Relaxed structures from a DFT study of interstitial H in amorphous In-Zn oxide (In:Zn = 1:1)

They can include metastable forms and reference structures, such as a clean host or a free molecule. Learned potentials proposed many of the starting structures, and made any amorphous part.

A periodic cell (HIn36O90Zn36, charge +1), relaxed in r2SCAN:
163
Lattice="12.8171 0 0 0 12.8171 0 0 0 12.8171" pbc="T T T"
O 6.574 0.784 0.145
O 0.078 1.188 0.182
In 8.063 2.371 0.202
O 1.216 6.012 0.161
Zn 6.831 7.266 0.157
O 11.191 6.15 0.262
In 2.071 2.183 0.371
O 12.684 8.983 0.366
O 9.891 3.344 0.629
O 4.316 10.09 0.624
O 4.167 2.476 0.728
O 7.44 9.005 0.892
Zn 11.304 10.252 0.861
In 5.448 4.402 1.024
Zn 12.776 7.153 1.01
O 0.975 11.373 0.999
In 6.31 10.85 1.246
In 3.074 11.761 1.279
Zn 2.49 5.166 1.529
O 6.676 5.968 1.491
Zn 9.46 12.639 1.511
O 3.026 7.165 1.634
In 10.007 5.058 1.703
Zn 1.016 9.549 1.822
O 1.401 3.602 1.85
O 6.771 2.932 1.978
O 11.225 11.935 1.974
In 5.346 1.408 2.116
In 0.231 0.212 2.196
O 8.183 11.271 2.218
O 5.004 12.207 2.264
O 2.309 0.647 2.378
In 4.046 8.708 2.383
O 9.248 6.979 2.515
In 8.572 9.105 2.616
O 10.672 9.336 2.633
O 4.146 4.522 2.841
O 2.557 10.114 2.825
O 8.867 1.229 2.902
O 0.303 7.857 2.874
H 4.068 3.577 3.176
O 11.529 5.17 3.2
Zn 7.579 5.979 3.192
O 5.72 9.624 3.155
O 8.774 4.434 3.442
In 11.163 7.404 3.467
O 12.283 1.685 3.563
In 0.31 3.718 3.566
Zn 7.801 2.745 3.651
Zn 8.199 12.455 3.835
O 4.456 2.068 3.905
In 11.29 10.927 3.873
Zn 10.413 1.452 4.083
Zn 1.662 7.394 4.141
Zn 5.087 11.322 4.082
O 0.386 11.765 4.162
Zn 3.009 0.812 4.27
O 3.645 7.691 4.487
O 1.927 5.457 4.63
In 4.184 5.651 4.601
O 6.286 6.441 4.588
Zn 6.185 8.37 4.625
Zn 1.997 10.678 4.642
O 8.159 8.995 4.659
O 10.008 12.353 4.718
O 6.72 12.036 4.906
In 10.165 4.829 5.038
Zn 0.167 0.593 5.229
O 3.56 11.778 5.17
O 10.555 6.858 5.341
O 7.053 2.104 5.43
O 10.137 2.755 5.525
O 12.506 3.919 5.533
O 1.774 1.534 5.575
O 1.411 8.985 5.573
O 11.163 9.815 5.613
Zn 5.125 2.559 5.662
Zn 7.309 10.473 5.891
O 5.588 9.482 6.113
O 4.941 4.495 6.224
In 9.517 8.468 6.307
O 8.45 4.854 6.422
Zn 6.95 0.346 6.553
In 1.097 5.054 6.577
In 3.255 8.251 6.565
In 6.747 5.948 6.678
O 11.894 0.529 6.841
In 10.271 11.944 6.781
In 8.447 2.822 6.853
Zn 4.549 11.285 6.924
In 12.647 9.341 6.995
O 4.389 1.475 7.144
In 11.699 2.697 7.125
O 8.814 10.441 7.089
O 8.814 0.591 7.349
O 4.953 6.964 7.363
O 7.825 7.684 7.388
O 2.261 6.569 7.461
In 2.328 1.617 7.559
O 3.42 9.935 7.725
O 6.245 11.784 7.736
O 11.024 8.171 7.836
Zn 5.933 8.718 7.829
O 2.272 3.799 7.917
O 12.313 4.805 8.01
In 3.946 5.122 8.094
O 11.616 11.002 8.249
O 10.045 2.967 8.382
O 0.362 2.018 8.563
O 7.195 2.454 8.579
Zn 5.308 1.866 8.744
O 0.918 8.829 8.679
Zn 7.79 11.017 8.735
O 2.05 12.705 8.878
In 11.767 6.637 9.028
In 12.64 12.754 9.051
O 6.806 5.815 9.32
In 9.03 1.345 9.367
Zn 1.915 7.215 9.446
Zn 10.754 9.59 9.355
In 2.176 10.389 9.359
O 4.825 3.712 9.522
In 8.223 7.406 9.46
In 0.763 3.796 9.636
O 6.097 8.67 9.7
O 8.817 9.522 9.714
O 9.917 6.03 9.874
Zn 10.14 4.114 9.979
O 3.538 6.11 10.026
In 6.946 3.914 10.106
Zn 5.326 6.891 10.122
O 0.57 5.918 10.183
O 8.266 12.367 10.158
O 11.02 0.656 10.302
O 5.137 0.889 10.423
O 3.796 11.009 10.43
Zn 3.354 0.057 10.492
O 11.491 8.248 10.605
O 0.479 11.15 10.601
O 8.771 2.914 10.849
O 11.823 3.708 11.021
Zn 3.601 4.245 10.99
O 2.223 8.52 11.04
O 2.026 3.153 11.229
Zn 6.626 12.622 11.199
Zn 0.303 9.133 11.27
Zn 9.935 12.196 11.318
In 4.884 9.614 11.35
O 8.342 7.477 11.635
Zn 10.279 7.069 11.661
In 8.323 9.604 11.78
O 6.588 10.807 11.905
Zn 5.169 1.952 11.999
Zn 12.656 5.207 11.959
O 5.117 7.622 12.007
O 6.416 3.557 12.089
Zn 0.837 12.284 12.088
In 11.156 2.085 12.183
O 2.686 0.252 12.33
In 3.03 7.02 12.292
O 10.024 10.61 12.318
O 9.555 0.781 12.685
O 3.811 5.08 12.736

A periodic cell (HIn36O90Zn36, charge +1), relaxed in HSE06:
163
Lattice="12.8171 0 0 0 12.8171 0 0 0 12.8171" pbc="T T T"
O 6.602 0.824 0.122
Zn 6.834 7.289 0.139
O 0.071 1.194 0.196
In 8.065 2.411 0.197
O 1.194 6.035 0.172
O 11.168 6.151 0.245
In 2.053 2.188 0.357
O 12.663 8.984 0.365
O 9.887 3.379 0.647
O 4.331 10.114 0.632
O 4.144 2.483 0.715
O 7.465 9.016 0.883
Zn 11.273 10.252 0.855
In 5.436 4.414 1.026
Zn 12.721 7.153 1.032
O 0.984 11.37 0.982
In 6.325 10.849 1.248
In 3.075 11.764 1.27
Zn 2.463 5.166 1.527
O 6.66 5.983 1.462
Zn 9.475 12.667 1.523
O 2.989 7.213 1.65
In 10.034 5.092 1.733
Zn 1.015 9.536 1.795
O 1.381 3.588 1.854
O 6.741 2.921 1.966
O 11.228 11.932 1.988
In 5.307 1.424 2.103
In 0.238 0.175 2.196
O 8.186 11.277 2.209
O 5.024 12.223 2.243
O 2.309 0.609 2.393
In 4.048 8.729 2.384
O 9.282 6.977 2.589
In 8.568 9.098 2.614
O 10.641 9.352 2.587
O 4.145 4.543 2.849
O 2.548 10.112 2.797
O 0.253 7.84 2.89
O 8.877 1.218 2.951
O 5.736 9.614 3.125
H 4.065 3.608 3.183
Zn 7.545 6 3.163
O 11.49 5.096 3.28
O 8.698 4.424 3.385
O 12.266 1.627 3.548
In 0.228 3.646 3.53
Zn 7.758 2.72 3.642
In 11.154 7.529 3.626
Zn 8.228 12.42 3.842
O 4.466 2.068 3.908
In 11.282 10.898 3.873
Zn 10.411 1.456 4.125
Zn 1.68 7.416 4.098
Zn 5.151 11.318 4.059
O 0.36 11.732 4.176
Zn 3.053 0.779 4.271
O 3.67 7.733 4.498
In 4.179 5.686 4.604
O 6.273 6.459 4.583
Zn 6.181 8.39 4.638
O 8.177 8.988 4.649
Zn 2.009 10.694 4.609
O 1.974 5.539 4.667
O 10.042 12.31 4.756
O 6.76 12.019 4.924
In 9.985 4.845 4.988
Zn 0.162 0.586 5.236
O 3.615 11.713 5.156
O 11.261 9.432 5.343
O 10.497 6.769 5.393
O 7.051 2.109 5.451
O 10.162 2.823 5.536
O 1.841 1.312 5.636
O 0.002 3.631 5.557
O 1.442 9.019 5.574
Zn 5.122 2.596 5.672
Zn 7.357 10.456 5.93
O 5.657 9.5 6.119
O 4.904 4.529 6.226
In 9.515 8.433 6.307
O 8.335 4.83 6.392
Zn 6.914 0.355 6.554
In 1.156 4.997 6.556
In 3.165 8.201 6.575
In 6.715 6.023 6.678
O 11.871 0.58 6.849
In 10.244 12.06 6.828
In 8.438 2.833 6.871
In 12.634 9.331 6.929
Zn 4.585 11.23 6.86
In 11.717 2.735 7.136
O 8.921 10.453 7.063
O 4.412 1.508 7.17
O 8.781 0.637 7.369
O 4.93 6.971 7.387
O 7.882 7.655 7.39
O 2.243 6.531 7.486
In 2.349 1.599 7.576
O 6.274 11.748 7.728
O 11.06 8.168 7.805
O 3.62 9.788 7.821
O 12.32 4.797 7.936
Zn 5.635 8.835 7.925
O 2.294 3.776 7.956
In 3.947 5.123 8.114
O 11.65 10.988 8.13
O 10.046 2.982 8.379
O 0.385 2 8.578
O 7.205 2.491 8.61
O 0.999 8.869 8.565
Zn 7.825 11.024 8.723
Zn 5.314 1.907 8.775
O 2.061 12.659 8.861
In 11.735 6.599 8.974
In 12.652 12.742 9.033
Zn 10.763 9.574 9.293
In 2.2 10.375 9.337
In 9.033 1.386 9.389
O 6.794 5.846 9.382
In 8.178 7.447 9.448
Zn 1.883 7.204 9.452
O 4.829 3.74 9.555
In 0.763 3.778 9.629
O 6.098 8.683 9.74
O 8.83 9.547 9.702
O 9.905 6.04 9.848
Zn 10.14 4.124 9.992
O 3.525 6.118 10.035
In 6.942 3.947 10.122
O 0.525 5.89 10.139
O 8.274 12.402 10.147
Zn 5.307 6.899 10.161
O 11.022 0.649 10.262
O 5.126 0.889 10.431
Zn 3.365 0.032 10.502
O 3.76 10.975 10.475
O 11.507 8.242 10.553
O 0.468 11.159 10.57
O 8.762 2.945 10.86
O 11.823 3.699 11.024
Zn 3.574 4.284 11.007
O 2.171 8.49 11.032
O 2.004 3.186 11.247
Zn 6.645 12.644 11.203
Zn 0.283 9.14 11.274
Zn 9.933 12.235 11.317
In 4.912 9.632 11.377
Zn 10.283 7.075 11.617
O 8.348 7.516 11.613
In 8.338 9.626 11.768
Zn 12.654 5.228 11.941
O 6.606 10.822 11.915
Zn 5.19 1.969 12.001
O 5.083 7.649 12.032
O 6.415 3.586 12.098
Zn 0.837 12.278 12.078
In 11.164 2.115 12.222
O 2.673 0.26 12.332
In 3.002 7.046 12.319
O 10.023 10.633 12.293
O 9.574 0.82 12.695
O 3.799 5.112 12.762

A periodic cell (In36O90Zn36), relaxed in r2SCAN:
162
Lattice="12.8171 0 0 0 12.8171 0 0 0 12.8171" pbc="T T T"
O 6.638 0.53 0.078
O 12.809 1.172 0.128
In 1.917 2.218 0.155
O 1.274 5.963 0.221
Zn 6.868 7.323 0.159
O 11.215 6.144 0.266
O 12.704 8.949 0.365
In 7.996 2.158 0.612
O 4.002 2.524 0.64
O 4.483 10.387 0.562
O 9.776 3.322 0.673
O 7.354 9.117 0.849
Zn 11.358 10.192 0.886
In 5.479 4.42 0.987
In 6.386 11.345 1.025
O 1.043 11.377 0.997
Zn 0 7.12 1.062
O 6.98 5.809 1.267
O 2.711 7.912 1.326
In 3.11 11.872 1.305
Zn 2.532 4.961 1.408
Zn 9.556 12.478 1.415
In 9.874 5.1 1.636
Zn 1.307 9.429 1.642
O 1.267 3.523 1.733
O 11.309 11.92 1.95
O 6.464 2.799 2.121
In 0.289 0.236 2.184
In 4.19 8.919 2.2
O 8.168 11.34 2.194
O 5.016 12.447 2.32
In 4.648 1.709 2.435
O 2.384 0.685 2.512
O 4.107 4.928 2.525
O 9.19 7.013 2.481
In 8.428 9.17 2.603
O 10.563 9.366 2.62
O 8.783 1.311 2.764
O 2.688 10.263 2.828
O 0.254 7.835 2.898
O 11.427 5.158 3.149
Zn 7.526 6.009 3.123
O 5.77 9.678 3.197
O 8.66 4.416 3.404
In 11.092 7.427 3.418
O 12.265 1.69 3.531
In 0.259 3.762 3.502
Zn 7.642 2.758 3.697
In 11.287 10.935 3.834
Zn 8.144 12.555 3.772
Zn 10.36 1.503 3.949
Zn 5.085 11.412 4.027
Zn 1.669 7.414 4.107
O 0.384 11.775 4.155
O 4.119 2.197 4.295
In 4.108 5.515 4.449
O 1.851 5.412 4.542
O 6.243 6.432 4.495
O 3.637 7.624 4.458
Zn 2.908 0.711 4.558
Zn 6.036 8.347 4.61
Zn 2.003 10.67 4.605
O 9.981 12.401 4.627
O 8.099 8.954 4.654
O 6.734 12.051 4.912
In 10.094 4.828 4.962
Zn 0.059 0.575 5.214
O 3.582 11.744 5.235
O 10.494 6.857 5.295
O 10.09 2.754 5.441
O 6.982 2.101 5.474
O 12.477 3.937 5.493
O 1.412 8.993 5.536
O 11.12 9.863 5.588
O 1.62 1.486 5.739
Zn 7.279 10.432 5.809
Zn 5.096 2.6 5.86
O 4.922 4.554 6.201
O 5.563 9.449 6.153
In 9.48 8.454 6.283
O 8.404 4.844 6.374
In 1.108 5.05 6.523
In 6.714 5.962 6.548
In 3.292 8.237 6.51
Zn 6.932 0.312 6.585
In 10.223 11.939 6.709
O 11.816 0.528 6.843
In 8.434 2.821 6.836
In 12.633 9.363 6.932
In 11.705 2.689 7.032
O 8.775 10.435 7.04
Zn 4.548 11.223 6.976
O 8.797 0.613 7.3
O 4.349 1.476 7.284
O 2.285 6.566 7.405
O 5 6.956 7.39
O 7.821 7.632 7.403
In 2.296 1.641 7.662
O 3.366 9.891 7.73
O 11.003 8.2 7.783
O 6.225 11.77 7.786
O 2.277 3.833 7.914
Zn 5.973 8.67 7.854
O 12.341 4.886 7.979
In 3.965 5.156 8.091
O 11.602 11.015 8.198
O 10.077 3.006 8.285
O 0.31 2.054 8.553
O 7.224 2.471 8.626
O 0.847 8.784 8.624
Zn 7.794 10.971 8.713
Zn 5.325 1.932 8.828
O 1.999 12.703 8.917
In 11.812 6.722 9.002
In 12.614 12.758 9.023
In 9.098 1.377 9.318
Zn 10.751 9.614 9.296
Zn 1.919 7.219 9.376
In 2.138 10.32 9.38
O 4.887 3.772 9.54
In 8.242 7.388 9.487
In 0.713 3.865 9.578
O 6.866 5.801 9.611
O 6.123 8.638 9.724
O 8.833 9.52 9.7
O 9.974 6.072 9.844
Zn 10.187 4.167 9.881
O 3.541 6.169 10.003
O 8.358 12.372 10.053
O 0.57 5.968 10.209
Zn 5.353 6.872 10.224
O 11.027 0.664 10.28
In 7.037 3.858 10.257
O 3.784 10.988 10.394
Zn 3.345 0.028 10.477
O 5.118 0.89 10.463
O 11.467 8.298 10.585
O 0.436 11.12 10.59
O 8.945 2.928 10.793
Zn 3.627 4.27 10.947
O 11.834 3.743 11.019
O 2.167 8.545 10.952
Zn 6.682 12.64 10.977
O 2.016 3.224 11.117
Zn 0.269 9.135 11.272
In 4.963 9.671 11.33
Zn 9.95 12.203 11.286
Zn 10.33 7.072 11.655
O 8.416 7.513 11.666
O 6.68 10.839 11.717
In 8.378 9.615 11.788
Zn 12.684 5.215 11.978
In 11.012 2.154 12.133
O 5.1 7.706 12.081
Zn 0.796 12.246 12.084
Zn 5.202 1.768 12.175
O 6.501 3.323 12.208
In 2.991 7.068 12.228
O 2.632 0.284 12.296
O 10.01 10.694 12.419
O 3.883 5.168 12.634
O 9.525 0.761 12.687

A periodic cell (HIn36O90Zn36, charge -1), relaxed in r2SCAN:
163
Lattice="12.8171 0 0 0 12.8171 0 0 0 12.8171" pbc="T T T"
O 6.625 0.522 0.065
O 12.734 1.159 0.078
In 1.878 2.16 0.183
O 1.265 5.957 0.193
Zn 6.801 7.337 0.238
O 11.174 6.166 0.305
O 12.658 8.938 0.361
O 4.493 10.417 0.514
O 3.97 2.584 0.565
In 7.958 2.123 0.708
O 9.724 3.328 0.696
O 7.355 9.138 0.832
Zn 11.323 10.147 0.9
In 5.49 4.409 0.994
O 1.034 11.369 0.962
In 6.341 11.393 1.038
O 7.149 5.686 1.147
Zn 0.053 7.133 1.088
In 3.099 11.892 1.245
O 2.601 8.014 1.261
Zn 9.547 12.327 1.261
Zn 2.521 4.922 1.384
In 9.681 5.154 1.579
Zn 1.341 9.485 1.582
O 1.152 3.585 1.687
O 11.293 11.903 1.916
H 5.39 7.413 2.044
In 0.254 0.233 2.132
O 2.288 0.892 2.095
O 6.329 2.752 2.135
In 4.306 8.861 2.069
O 8.137 11.39 2.18
O 4.925 12.538 2.299
In 4.376 1.792 2.451
O 9.106 7.043 2.506
O 4.066 4.744 2.578
In 8.329 9.219 2.636
O 10.491 9.391 2.629
O 8.709 1.41 2.803
O 2.79 10.284 2.788
O 0.196 7.841 2.924
Zn 7.374 6.088 3.061
O 11.279 5.122 3.176
O 5.841 9.842 3.195
In 0.097 3.721 3.425
O 8.467 4.462 3.389
In 11.028 7.437 3.385
O 12.214 1.653 3.505
Zn 7.493 2.779 3.7
Zn 8.129 12.612 3.738
In 11.28 10.965 3.812
Zn 10.309 1.553 3.944
Zn 5.1 11.473 3.976
Zn 1.653 7.542 4.129
O 0.406 11.791 4.075
O 4.125 2.127 4.399
In 4.082 5.626 4.408
O 6.194 6.499 4.51
O 3.677 7.739 4.539
Zn 2.044 10.709 4.533
O 1.889 5.606 4.584
Zn 5.825 8.424 4.551
O 9.968 12.441 4.594
O 8.101 8.959 4.672
In 9.863 4.931 4.896
O 6.745 12.123 4.928
Zn 0.117 0.6 5.173
Zn 3.385 0.643 5.278
O 10.455 6.894 5.286
O 3.69 11.587 5.328
O 10.129 2.888 5.414
O 6.967 2.155 5.516
O 0.037 3.652 5.482
O 1.412 9.07 5.54
O 11.108 9.938 5.587
Zn 7.298 10.449 5.711
O 1.711 1.164 5.936
Zn 5.14 2.761 5.882
O 4.867 4.649 6.208
O 5.634 9.473 6.199
In 9.461 8.498 6.284
O 8.325 4.879 6.397
In 1.153 5.063 6.499
In 6.665 6.036 6.549
Zn 6.942 0.33 6.607
In 3.239 8.242 6.573
In 10.223 11.977 6.673
O 11.808 0.574 6.798
In 8.452 2.856 6.834
In 12.621 9.422 6.917
In 11.714 2.741 6.998
O 8.752 10.49 7.02
Zn 4.638 11.113 7.07
O 4.303 1.537 7.24
O 8.811 0.666 7.271
O 7.834 7.642 7.432
O 2.276 6.571 7.467
O 4.984 6.989 7.464
In 2.25 1.708 7.81
O 10.993 8.245 7.759
O 3.401 9.844 7.819
O 12.33 4.923 7.887
Zn 6.009 8.677 7.877
O 6.217 11.86 7.876
O 2.266 3.864 7.98
In 3.959 5.178 8.147
O 11.584 11.052 8.183
O 10.083 3.04 8.264
O 0.253 2.098 8.594
O 7.214 2.492 8.619
O 0.83 8.794 8.587
Zn 7.797 10.987 8.704
Zn 5.327 1.923 8.801
In 11.786 6.745 8.953
O 1.968 12.724 8.963
In 12.591 12.784 8.999
In 9.105 1.402 9.299
Zn 10.743 9.644 9.283
Zn 1.882 7.218 9.397
In 2.11 10.308 9.414
In 8.225 7.392 9.516
O 4.857 3.759 9.568
In 0.674 3.906 9.604
O 6.85 5.794 9.635
O 6.164 8.634 9.742
O 8.836 9.547 9.704
O 9.968 6.094 9.827
Zn 10.166 4.195 9.865
O 8.364 12.4 10.027
O 3.516 6.171 10.055
O 0.501 5.983 10.198
Zn 5.344 6.873 10.243
O 11.008 0.675 10.256
In 7.019 3.848 10.28
Zn 3.37 0.021 10.447
O 5.129 0.902 10.446
O 3.793 10.981 10.365
O 11.437 8.315 10.564
O 0.387 11.101 10.574
O 8.956 2.945 10.771
O 2.114 8.553 10.932
O 11.79 3.774 11.028
Zn 3.599 4.263 11.007
Zn 6.693 12.655 10.959
O 1.969 3.249 11.149
Zn 0.227 9.136 11.283
In 4.997 9.694 11.304
Zn 9.939 12.216 11.251
Zn 10.333 7.088 11.66
O 8.411 7.515 11.683
O 6.696 10.865 11.708
In 8.366 9.613 11.794
Zn 12.634 5.219 12.017
Zn 0.762 12.254 12.045
In 10.951 2.184 12.132
O 5.081 7.732 12.054
O 2.595 0.257 12.198
Zn 5.197 1.758 12.185
O 6.509 3.295 12.221
In 2.971 7.1 12.235
O 9.963 10.751 12.46
O 9.483 0.771 12.673
O 3.902 5.218 12.674

A periodic cell (HIn36O90Zn36, charge -1), relaxed in HSE06:
163
Lattice="12.8171 0 0 0 12.8171 0 0 0 12.8171" pbc="T T T"
O 6.643 0.54 0.058
O 12.733 1.169 0.087
In 1.873 2.162 0.196
O 1.271 5.968 0.194
Zn 6.815 7.345 0.211
O 11.185 6.157 0.296
O 12.645 8.95 0.369
O 4.514 10.459 0.501
O 3.962 2.584 0.578
In 7.958 2.146 0.703
O 9.717 3.344 0.682
O 7.367 9.14 0.829
Zn 11.291 10.138 0.909
In 5.471 4.413 1.001
O 1.049 11.386 0.954
In 6.349 11.433 1.018
Zn 0.056 7.141 1.091
O 7.077 5.715 1.156
O 2.605 8.052 1.226
In 3.103 11.913 1.245
Zn 9.559 12.341 1.261
Zn 2.515 4.92 1.388
Zn 1.356 9.511 1.541
In 9.745 5.138 1.608
O 1.148 3.582 1.708
O 11.297 11.898 1.924
In 4.32 8.902 2.005
In 0.255 0.222 2.131
O 2.28 0.893 2.091
O 6.326 2.756 2.126
H 5.324 7.425 2.107
O 8.128 11.402 2.157
O 4.929 12.552 2.284
In 4.377 1.794 2.451
O 9.133 7.021 2.481
O 4.057 4.754 2.593
In 8.306 9.235 2.636
O 10.47 9.401 2.639
O 8.716 1.417 2.803
O 2.808 10.296 2.766
O 0.164 7.799 2.941
Zn 7.381 6.092 3.049
O 11.284 5.085 3.204
O 5.849 9.831 3.196
In 0.088 3.693 3.438
O 8.472 4.466 3.378
In 11.003 7.457 3.4
O 12.213 1.638 3.498
Zn 7.495 2.781 3.692
Zn 8.146 12.608 3.728
In 11.278 10.964 3.816
Zn 10.309 1.555 3.961
Zn 5.127 11.477 3.959
O 0.402 11.78 4.062
Zn 1.619 7.537 4.166
O 4.146 2.096 4.394
In 4.067 5.631 4.417
O 6.187 6.507 4.5
Zn 5.702 8.416 4.544
Zn 2.06 10.708 4.517
O 1.885 5.612 4.62
O 3.664 7.724 4.614
O 9.979 12.437 4.598
O 8.165 8.967 4.657
In 9.836 4.935 4.895
O 6.772 12.111 4.922
Zn 0.123 0.593 5.168
Zn 3.408 0.635 5.311
O 10.43 6.885 5.279
O 3.715 11.574 5.311
O 10.131 2.909 5.422
O 6.976 2.162 5.519
O 0.094 3.584 5.492
O 1.408 9.078 5.547
O 11.124 9.93 5.58
Zn 7.316 10.419 5.688
Zn 5.141 2.766 5.877
O 1.721 1.078 5.969
O 4.848 4.654 6.197
O 5.669 9.46 6.199
In 9.467 8.498 6.288
O 8.292 4.872 6.379
In 1.159 5.031 6.508
In 6.657 6.052 6.518
Zn 6.966 0.316 6.597
In 3.185 8.224 6.618
In 10.228 11.984 6.673
O 11.8 0.58 6.79
In 8.446 2.863 6.839
In 12.618 9.432 6.915
In 11.706 2.739 6.996
O 8.775 10.494 7.012
Zn 4.66 11.079 7.041
O 4.289 1.563 7.25
O 8.824 0.674 7.276
O 7.849 7.625 7.439
O 2.271 6.542 7.483
O 4.995 6.956 7.484
O 11.013 8.231 7.741
In 2.238 1.705 7.808
O 3.44 9.815 7.843
O 12.326 4.918 7.861
Zn 6 8.647 7.878
O 6.227 11.853 7.864
O 2.262 3.852 7.996
In 3.957 5.166 8.148
O 11.591 11.056 8.174
O 10.078 3.047 8.255
O 0.866 8.808 8.544
O 0.242 2.099 8.584
O 7.214 2.504 8.62
Zn 7.819 11.003 8.691
Zn 5.322 1.936 8.809
In 11.764 6.718 8.935
O 1.955 12.748 8.978
In 12.591 12.782 8.993
In 9.111 1.417 9.293
Zn 10.743 9.624 9.264
Zn 1.86 7.192 9.407
In 2.119 10.28 9.421
In 8.216 7.395 9.524
O 4.857 3.772 9.573
In 0.663 3.885 9.606
O 6.866 5.802 9.718
O 6.165 8.634 9.747
O 8.839 9.55 9.705
O 9.959 6.092 9.816
Zn 10.163 4.189 9.874
O 8.364 12.425 10.019
O 3.513 6.165 10.054
O 11.013 0.677 10.244
O 0.473 5.955 10.173
In 7.013 3.848 10.287
Zn 5.335 6.876 10.251
O 3.769 10.961 10.394
Zn 3.367 0.009 10.453
O 5.119 0.906 10.452
O 11.452 8.296 10.539
O 0.406 11.098 10.569
O 8.941 2.946 10.759
O 2.09 8.525 10.923
O 11.787 3.76 11.033
Zn 3.578 4.277 11.007
Zn 6.694 12.671 10.952
O 1.944 3.266 11.172
Zn 0.216 9.14 11.286
In 5.021 9.707 11.296
Zn 9.924 12.244 11.252
Zn 10.34 7.082 11.649
O 8.429 7.543 11.676
O 6.708 10.875 11.705
In 8.371 9.626 11.79
Zn 12.646 5.22 12.011
Zn 0.78 12.262 12.038
In 10.96 2.187 12.144
O 5.066 7.762 12.059
O 2.602 0.274 12.207
Zn 5.202 1.768 12.193
O 6.506 3.304 12.226
In 2.971 7.103 12.235
O 9.958 10.761 12.449
O 9.492 0.795 12.68
O 3.898 5.226 12.678

A periodic cell (In36O90Zn36), relaxed in r2SCAN:
162
Lattice="12.8171 0 0 0 12.8171 0 0 0 12.8171" pbc="T T T"
O 6.639 0.53 0.058
O 12.749 1.16 0.075
Zn 6.865 7.335 0.14
In 1.892 2.17 0.198
O 1.274 6.014 0.19
O 11.222 6.134 0.282
O 12.694 8.936 0.353
O 4.482 10.416 0.534
O 3.996 2.568 0.583
In 7.979 2.134 0.696
O 9.757 3.325 0.685
O 7.359 9.123 0.823
Zn 11.368 10.176 0.878
O 1.018 11.366 0.937
In 5.442 4.385 1.01
In 6.352 11.402 1.002
Zn 12.814 7.125 1.075
In 3.078 11.911 1.212
O 6.861 5.854 1.28
Zn 9.54 12.329 1.26
Zn 2.498 4.959 1.383
O 2.705 7.938 1.353
In 9.893 5.093 1.649
Zn 1.302 9.461 1.622
O 1.148 3.605 1.674
O 11.284 11.908 1.915
In 0.255 0.225 2.128
O 2.297 0.895 2.094
O 6.34 2.744 2.151
In 4.183 8.985 2.185
O 8.127 11.364 2.174
O 4.936 12.488 2.307
In 4.401 1.75 2.462
O 9.191 6.989 2.484
O 4.029 4.775 2.58
In 8.389 9.187 2.591
O 10.523 9.385 2.605
O 8.745 1.395 2.792
O 2.686 10.339 2.796
O 0.222 7.865 2.9
Zn 7.473 6.05 3.086
O 5.811 9.675 3.165
O 11.389 5.114 3.253
O 8.552 4.422 3.355
In 11.069 7.475 3.436
O 12.247 1.66 3.504
In 0.214 3.715 3.485
Zn 7.53 2.76 3.69
Zn 8.163 12.599 3.726
In 11.287 10.964 3.812
Zn 10.343 1.556 3.939
Zn 5.155 11.42 3.961
Zn 1.655 7.519 4.121
O 0.391 11.802 4.069
O 4.098 2.108 4.405
In 4.076 5.603 4.421
O 6.216 6.456 4.489
O 3.677 7.721 4.467
O 1.849 5.572 4.565
Zn 5.979 8.371 4.618
O 8.113 8.949 4.638
Zn 2.017 10.765 4.583
O 9.983 12.437 4.601
In 9.888 4.923 4.913
O 6.77 12.08 4.894
Zn 0.13 0.645 5.166
Zn 3.455 0.587 5.291
O 10.461 6.879 5.301
O 3.752 11.516 5.303
O 10.18 2.893 5.423
O 6.986 2.132 5.499
O 0.243 3.444 5.537
O 1.44 9.063 5.535
O 11.137 9.85 5.537
Zn 7.34 10.449 5.747
Zn 5.157 2.748 5.864
O 1.759 0.802 6.04
O 4.87 4.631 6.199
O 5.685 9.451 6.198
In 9.481 8.489 6.29
O 8.321 4.85 6.368
In 1.181 5.026 6.506
In 6.675 6.015 6.55
In 3.255 8.234 6.538
Zn 6.949 0.321 6.579
In 10.244 11.992 6.678
O 11.814 0.581 6.804
In 8.47 2.835 6.831
In 12.64 9.408 6.912
In 11.73 2.737 7.023
O 8.804 10.477 7.017
Zn 4.667 11.085 7.061
O 4.333 1.522 7.226
O 8.812 0.659 7.268
O 2.299 6.555 7.438
O 4.997 6.978 7.433
O 7.847 7.629 7.418
In 2.27 1.671 7.792
O 12.329 4.897 7.838
O 11.021 8.227 7.761
O 3.476 9.791 7.84
O 6.258 11.832 7.839
Zn 5.989 8.663 7.901
O 2.296 3.833 7.987
In 3.974 5.172 8.145
O 11.606 11.033 8.157
O 10.087 3.033 8.273
O 0.285 2.074 8.596
O 7.228 2.494 8.615
O 0.878 8.807 8.579
Zn 7.829 10.979 8.698
Zn 5.34 1.93 8.792
In 11.8 6.714 8.939
O 1.994 12.706 8.992
In 12.612 12.766 8.986
In 9.111 1.394 9.303
Zn 10.775 9.626 9.28
Zn 1.91 7.229 9.386
In 2.145 10.328 9.397
In 8.245 7.384 9.501
O 4.873 3.758 9.572
In 0.699 3.876 9.595
O 6.866 5.793 9.647
O 8.859 9.534 9.694
O 9.982 6.082 9.822
O 6.18 8.617 9.761
Zn 10.171 4.182 9.88
O 3.537 6.178 10.04
O 8.377 12.385 10.026
O 11.024 0.664 10.245
O 0.535 5.961 10.154
In 7.031 3.843 10.283
Zn 5.358 6.863 10.259
O 5.151 0.912 10.443
O 3.821 10.988 10.37
Zn 3.394 0.03 10.455
O 11.47 8.293 10.56
O 0.396 11.092 10.564
O 8.96 2.931 10.781
O 2.149 8.554 10.947
Zn 6.704 12.653 10.948
O 11.811 3.768 11.016
Zn 3.603 4.266 10.995
O 1.966 3.273 11.178
Zn 0.256 9.137 11.265
In 4.993 9.683 11.315
Zn 9.961 12.213 11.25
Zn 10.362 7.065 11.648
O 8.444 7.513 11.673
O 6.698 10.859 11.704
In 8.382 9.618 11.777
Zn 12.705 5.197 11.987
Zn 0.76 12.265 12.024
In 10.978 2.17 12.123
O 5.089 7.734 12.087
O 2.601 0.268 12.196
Zn 5.221 1.774 12.178
O 6.532 3.324 12.244
In 2.994 7.104 12.241
O 9.976 10.745 12.457
O 9.492 0.77 12.667
O 3.878 5.209 12.666
